Relaxed structures: NaAgMnTe2

Hydrostatic pressure was applied to NaAgMnTe2. The atoms and the lattice relaxed at each pressure.

NaAgMnTe2 (Cm), spin-polarized, relaxed in r2SCAN (VASP):
{"group": "Cm", "cell": {"a": 7.874, "b": 4.551, "c": 7.697, "beta": 90.0}, "sites": [["Ag", "2a", 0.3338, 0, 0.6379], ["Mn", "2a", 0.1653, 0.5, 0.4107], ["Na", "2a", 0.4996, 0.5, 0.9966], ["Te", "2a", 0.1669, 0.5, 0.7662], ["Te", "2a", 0.3344, 0, 0.2679]]}

NaAgMnTe2 (Cm), spin-polarized, relaxed in PBEsol (VASP):
{"group": "Cm", "cell": {"a": 7.675, "b": 4.454, "c": 7.655, "beta": 90.12}, "sites": [["Ag", "2a", 0.3323, 0, 0.6305], ["Mn", "2a", 0.165, 0.5, 0.4126], ["Na", "2a", 0.0008, 0, 0.003], ["Te", "2a", 0.1663, 0.5, 0.764], ["Te", "2a", 0.3356, 0, 0.2692]]}

NaAgMnTe2 (Cm), at 0.5 GPa, spin-polarized, relaxed in r2SCAN (VASP):
{"group": "Cm", "cell": {"a": 7.838, "b": 4.533, "c": 7.629, "beta": 90.1}, "sites": [["Ag", "2a", 0.3326, 0, 0.6376], ["Mn", "2a", 0.1671, 0.5, 0.4097], ["Na", "2a", 0.4985, 0.5, 0.9988], ["Te", "2a", 0.1662, 0.5, 0.7679], ["Te", "2a", 0.3355, 0, 0.2654]]}

NaAgMnTe2 (Cm), at 0.5 GPa, spin-polarized, relaxed in PBEsol (VASP):
{"group": "Cm", "cell": {"a": 7.646, "b": 4.436, "c": 7.593, "beta": 90.13}, "sites": [["Ag", "2a", 0.3323, 0, 0.6304], ["Mn", "2a", 0.1649, 0.5, 0.4121], ["Na", "2a", 0.0009, 0, 0.0039], ["Te", "2a", 0.1663, 0.5, 0.7659], ["Te", "2a", 0.3356, 0, 0.267]]}

NaAgMnTe2 (Cm), at 1 GPa, spin-polarized, relaxed in r2SCAN (VASP):
{"group": "Cm", "cell": {"a": 17.032, "b": 4.518, "c": 7.802, "beta": 117.2}, "sites": [["Ag", "2a", 0.3186, 0, 0.9863], ["Ag", "2a", 0.3187, 0.5, 0.4864], ["Mn", "2a", 0.2047, 0.5, 0.0374], ["Mn", "2a", 0.2048, 0, 0.5374], ["Na", "2a", 0.4996, 0.5, 0.0011], ["Na", "2a", 0.4996, 0, 0.5009], ["Te", "2a", 0.1318, 0, 0.7961], ["Te", "2a", 0.1318, 0.5, 0.2962], ["Te", "2a", 0.3848, 0.5, 0.2188], ["Te", "2a", 0.3849, 0, 0.7188]]}

NaAgMnTe2 (Cm), at 1 GPa, spin-polarized, relaxed in PBEsol (VASP):
{"group": "Cm", "cell": {"a": 7.617, "b": 4.42, "c": 7.537, "beta": 90.14}, "sites": [["Ag", "2a", 0.3323, 0, 0.6303], ["Mn", "2a", 0.1649, 0.5, 0.4116], ["Na", "2a", 0.001, 0, 0.0046], ["Te", "2a", 0.1663, 0.5, 0.7677], ["Te", "2a", 0.3356, 0, 0.2651]]}

NaAgMnTe2 (Cm), at 1.5 GPa, spin-polarized, relaxed in r2SCAN (VASP):
{"group": "Cm", "cell": {"a": 16.933, "b": 4.498, "c": 7.778, "beta": 117.28}, "sites": [["Ag", "2a", 0.3185, 0, 0.9847], ["Ag", "2a", 0.3185, 0.5, 0.4849], ["Mn", "2a", 0.2046, 0.5, 0.0395], ["Mn", "2a", 0.2047, 0, 0.5396], ["Na", "2a", 0, 0.5, 0.4996], ["Na", "2a", 0.4999, 0.5, 0], ["Te", "2a", 0.1309, 0, 0.7968], ["Te", "2a", 0.131, 0.5, 0.2968], ["Te", "2a", 0.3856, 0.5, 0.2187], ["Te", "2a", 0.3857, 0, 0.7187]]}

NaAgMnTe2 (Cm), at 1.5 GPa, spin-polarized, relaxed in PBEsol (VASP):
{"group": "Cm", "cell": {"a": 7.591, "b": 4.404, "c": 7.486, "beta": 90.14}, "sites": [["Ag", "2a", 0.3323, 0, 0.6301], ["Mn", "2a", 0.1648, 0.5, 0.4112], ["Na", "2a", 0.001, 0, 0.0052], ["Te", "2a", 0.1663, 0.5, 0.7694], ["Te", "2a", 0.3356, 0, 0.2634]]}
